Relaxed structures: I4/mcm CuAl2(211) on Fm-3m Cu(110)

3 cells of CuAl2(211) on 12 of Cu(110), with [01-1] along [1-10]; the film is strained by −0.7% and −1.3% in the plane and +1.2% along its normal. The learned potential PET-MAD placed the film on the substrate, for up to three pairs of terminations. DFT then relaxed up to 6 Å on each side of the interface, with the rest of the substrate held and the rest of the film rigid, and the same atoms of each slab alone.

The interface (60 Al and 150 Cu atoms), relaxed in r2SCAN+rVV10:
210
Lattice="-7.5718 0 0 -2.5239 -14.2775 0 0 0 36" pbc="T T F"
Cu -8.83 -12.495 6.548
Cu -6.306 -12.495 6.548
Cu -3.782 -12.495 6.548
Cu -8.83 -8.925 6.548
Cu -6.306 -8.925 6.548
Cu -3.782 -8.925 6.548
Cu -6.306 -5.356 6.548
Cu -3.782 -5.356 6.548
Cu -1.258 -5.356 6.548
Cu -6.306 -1.787 6.548
Cu -3.782 -1.787 6.548
Cu -1.258 -1.787 6.548
Cu -7.568 -10.71 7.684
Cu -5.044 -10.71 7.684
Cu -2.52 -10.71 7.684
Cu -7.568 -7.14 7.684
Cu -5.044 -7.14 7.684
Cu -2.52 -7.14 7.684
Cu -7.568 -3.571 7.684
Cu -5.044 -3.571 7.684
Cu -2.52 -3.571 7.684
Cu -7.568 -0.002 7.684
Cu -5.044 -0.002 7.684
Cu -2.52 -0.002 7.684
Cu -8.829 -12.493 8.981
Cu -6.305 -12.493 8.981
Cu -3.781 -12.493 8.981
Cu -8.829 -8.923 8.981
Cu -6.305 -8.923 8.981
Cu -3.781 -8.923 8.981
Cu -6.305 -5.354 8.981
Cu -3.781 -5.354 8.981
Cu -1.257 -5.354 8.981
Cu -6.305 -1.784 8.981
Cu -3.781 -1.784 8.981
Cu -1.257 -1.784 8.981
Cu -7.57 -10.708 10.216
Cu -5.046 -10.708 10.216
Cu -2.523 -10.708 10.216
Cu -7.57 -7.139 10.216
Cu -5.046 -7.139 10.216
Cu -2.523 -7.139 10.216
Cu -7.57 -3.57 10.216
Cu -5.046 -3.57 10.216
Cu -2.523 -3.57 10.216
Cu -7.57 0 10.216
Cu -5.046 0 10.216
Cu -2.523 0 10.216
Cu -8.834 -12.493 11.454
Cu -6.31 -12.493 11.454
Cu -3.786 -12.493 11.454
Cu -8.834 -8.924 11.454
Cu -6.31 -8.924 11.454
Cu -3.786 -8.924 11.454
Cu -6.31 -5.354 11.454
Cu -3.786 -5.354 11.454
Cu -1.262 -5.354 11.454
Cu -6.31 -1.785 11.454
Cu -3.786 -1.785 11.454
Cu -1.262 -1.785 11.454
Cu -7.58 -14.272 12.718
Cu -5.051 -14.272 12.722
Cu -2.525 -14.267 12.727
Cu -7.578 -10.715 12.731
Cu -5.052 -10.712 12.719
Cu -2.525 -10.713 12.723
Cu -7.572 -7.132 12.718
Cu -5.056 -7.138 12.72
Cu -2.53 -7.142 12.716
Cu -7.578 -3.578 12.715
Cu -5.048 -3.57 12.724
Cu -2.526 -3.566 12.717
Cu -8.843 -12.482 14.012
Cu -6.322 -12.493 13.973
Cu -3.796 -12.485 13.977
Cu -8.831 -8.924 13.966
Cu -6.326 -8.93 13.973
Cu -3.794 -8.93 13.961
Cu -3.789 -5.353 13.965
Cu -1.284 -5.364 13.96
Cu -6.314 -5.338 13.98
Cu -6.323 -1.797 13.956
Cu -3.79 -1.782 13.97
Cu -1.262 -1.78 13.972
Cu -7.6 -14.267 15.197
Cu -5.054 -14.266 15.235
Cu -2.531 -14.252 15.232
Cu -5.077 -10.731 15.225
Cu -2.525 -10.708 15.231
Cu -7.556 -7.091 15.225
Cu -5.06 -7.112 15.204
Cu -2.536 -7.146 15.241
Cu -7.611 -3.61 15.215
Cu -5.065 -3.579 15.243
Cu -2.541 -3.576 15.221
Cu -7.589 -10.738 15.275
Cu -8.77 -8.876 16.434
Cu -3.838 -8.932 16.423
Cu -6.408 -1.86 16.412
Cu -6.338 -12.516 16.525
Cu -3.797 -12.45 16.513
Cu -6.306 -8.928 16.459
Cu -1.29 -5.369 16.489
Cu -3.781 -5.333 16.465
Cu -3.825 -1.811 16.467
Cu -1.317 -1.814 16.476
Cu -6.305 -5.291 16.58
Cu -8.871 -12.45 16.671
Cu -5.052 -7.129 17.643
Cu -5.245 -0.196 17.585
Cu -2.422 -10.403 17.717
Cu -7.592 -7.156 17.731
Cu -2.586 -0.047 17.745
Cu -0.123 -0.036 17.68
Cu -7.492 -10.7 17.838
Cu -4.996 -10.726 17.777
Cu -2.599 -7.382 17.841
Cu -7.596 -3.552 17.787
Cu -2.563 -3.497 17.808
Cu -5.087 -3.407 17.865
Al -1.392 -5.502 18.926
Cu -3.892 -5.36 18.862
Cu -6.711 -12.956 19.001
Al -3.174 -12.138 19.034
Cu -6.201 -8.784 18.979
Al -1.191 -1.806 19.119
Al -8.654 -9.003 19.338
Al -4.046 -1.478 19.303
Al -3.83 -9.359 19.529
Al -6.352 -4.835 19.504
Al -8.881 -14.106 19.769
Cu -6.42 -2.335 19.937
Cu -8.49 -11.64 20.016
Al -6.139 -10.898 20.041
Al -4.721 -13.781 20.146
Al -4.934 -7.032 20.13
Cu -7.427 -6.992 20.238
Al -2.804 -3.725 20.241
Cu -2.288 -10.167 21.29
Cu -0.465 -0.815 21.334
Cu -1.294 -5.414 21.386
Al -6.903 -13.165 21.569
Al -6.249 -8.633 21.736
Al -5.12 -3.621 21.674
Al -2.25 -12.679 21.921
Al -7.99 -3.185 21.887
Al -2.893 -1.512 21.879
Al -4.464 -11.066 22.038
Al -1.405 -7.891 21.983
Al -3.539 -6.144 22.077
Cu -3.79 -8.624 22.317
Al -6.601 -5.771 22.319
Al -5.791 -1.036 22.298
Al -7.691 -10.69 22.37
Cu -4.509 -13.552 22.579
Cu -2.788 -3.91 22.626
Cu -6.023 -12.047 23.727
Cu -5.171 -7.275 23.734
Cu -4.331 -2.478 23.746
Al -2.288 -10.168 23.897
Al -1.347 -5.469 23.933
Al -0.502 -0.743 23.919
Al -8.348 -12.851 24.264
Al -7.507 -8.092 24.264
Al -6.665 -3.333 24.264
Al -5.157 -9.705 24.361
Al -4.315 -4.946 24.361
Al -3.474 -0.187 24.361
Al -3.701 -12.333 24.667
Al -2.86 -7.574 24.667
Al -2.019 -2.815 24.667
Cu -7.486 -10.537 24.878
Cu -6.645 -5.778 24.878
Cu -5.803 -1.018 24.878
Cu -9.798 -13.829 26.075
Cu -8.957 -9.07 26.075
Cu -8.115 -4.311 26.075
Al -6.02 -12.047 26.302
Al -5.179 -7.288 26.302
Al -4.337 -2.529 26.302
Al -3.708 -9.906 26.589
Al -2.867 -5.147 26.589
Al -2.026 -0.388 26.589
Al -8.914 -11.538 26.7
Al -8.073 -6.779 26.7
Al -7.232 -2.02 26.7
Al -7.491 -14.188 26.998
Al -6.649 -9.428 26.998
Al -5.808 -4.669 26.998
Cu -3.724 -12.341 27.206
Cu -2.882 -7.582 27.206
Cu -2.041 -2.823 27.206
Cu -5.197 -10.87 28.494
Cu -4.356 -6.111 28.494
Cu -3.514 -1.352 28.494
Al -9.689 -13.641 28.711
Al -8.847 -8.882 28.711
Al -8.006 -4.123 28.711
Al -5.141 -13.332 28.998
Al -4.299 -8.573 28.998
Al -3.458 -3.813 28.998
Al -7.575 -11.527 29.081
Al -6.733 -6.768 29.081
Al -5.892 -2.009 29.081
Al -2.818 -11.047 29.153
Al -1.977 -6.288 29.153
Al -1.136 -1.529 29.153
Cu -7.447 -13.962 29.515
Cu -6.606 -9.203 29.515
Cu -5.765 -4.443 29.515

The strained slab of I4/mcm CuAl2(211) alone (60 Al and 30 Cu atoms), relaxed in r2SCAN+rVV10:
90
Lattice="-7.5718 0 0 -2.5239 -14.2775 0 0 0 24" pbc="T T F"
Cu -6.965 -13.235 6.8
Cu -6.124 -8.476 6.8
Cu -5.282 -3.717 6.8
Al -3.215 -11.453 7.143
Al -2.374 -6.694 7.143
Al -1.531 -1.934 7.143
Al -9.266 -13.899 7.315
Al -6.036 -10.891 7.286
Al -8.425 -9.14 7.315
Al -5.194 -6.132 7.286
Al -7.583 -4.381 7.316
Al -4.353 -1.373 7.286
Al -4.734 -13.576 7.604
Al -3.893 -8.817 7.604
Al -3.051 -4.057 7.604
Cu -8.393 -11.609 7.808
Cu -7.551 -6.85 7.808
Cu -6.71 -2.09 7.808
Cu -2.29 -10.154 9.069
Cu -1.448 -5.395 9.069
Cu -0.607 -0.636 9.069
Al -6.94 -13.088 9.297
Al -6.099 -8.329 9.297
Al -5.258 -3.57 9.297
Al -4.641 -10.979 9.61
Al -3.8 -6.22 9.61
Al -2.958 -1.461 9.61
Al -2.288 -12.597 9.724
Al -1.447 -7.838 9.724
Al -0.606 -3.078 9.724
Al -7.555 -10.469 10.007
Al -6.713 -5.71 10.007
Al -5.872 -0.951 10.007
Cu -4.619 -13.441 10.213
Cu -3.777 -8.682 10.213
Cu -2.936 -3.923 10.213
Cu -6.067 -11.986 11.436
Cu -5.226 -7.227 11.436
Cu -4.384 -2.468 11.436
Al -2.282 -10.176 11.632
Al -1.441 -5.417 11.632
Al -0.6 -0.658 11.632
Al -8.397 -12.817 11.958
Al -7.556 -8.058 11.958
Al -6.715 -3.299 11.958
Al -5.206 -9.671 12.055
Al -4.365 -4.912 12.055
Al -3.523 -0.153 12.055
Al -3.751 -12.299 12.36
Al -2.91 -7.54 12.36
Al -2.068 -2.781 12.36
Cu -7.535 -10.503 12.572
Cu -6.694 -5.744 12.572
Cu -5.853 -0.985 12.572
Cu -9.847 -13.796 13.768
Cu -9.006 -9.036 13.768
Cu -8.165 -4.277 13.768
Al -6.069 -12.013 13.996
Al -5.228 -7.254 13.996
Al -4.387 -2.495 13.996
Al -3.758 -9.873 14.283
Al -2.917 -5.114 14.283
Al -2.075 -0.354 14.283
Al -8.964 -11.504 14.394
Al -8.123 -6.745 14.394
Al -7.281 -1.986 14.394
Al -7.54 -14.154 14.692
Al -6.699 -9.395 14.692
Al -5.858 -4.636 14.692
Cu -3.773 -12.307 14.899
Cu -2.932 -7.548 14.899
Cu -2.09 -2.789 14.899
Cu -5.246 -10.836 16.188
Cu -4.405 -6.077 16.188
Cu -3.564 -1.318 16.188
Al -9.738 -13.607 16.405
Al -8.897 -8.848 16.405
Al -8.055 -4.089 16.405
Al -5.19 -13.298 16.692
Al -4.349 -8.539 16.692
Al -3.508 -3.78 16.692
Al -7.624 -11.493 16.775
Al -2.868 -11.014 16.847
Al -6.783 -6.734 16.775
Al -2.026 -6.254 16.847
Al -5.941 -1.975 16.775
Al -1.185 -1.495 16.847
Cu -7.497 -13.928 17.208
Cu -6.656 -9.169 17.208
Cu -5.814 -4.41 17.208
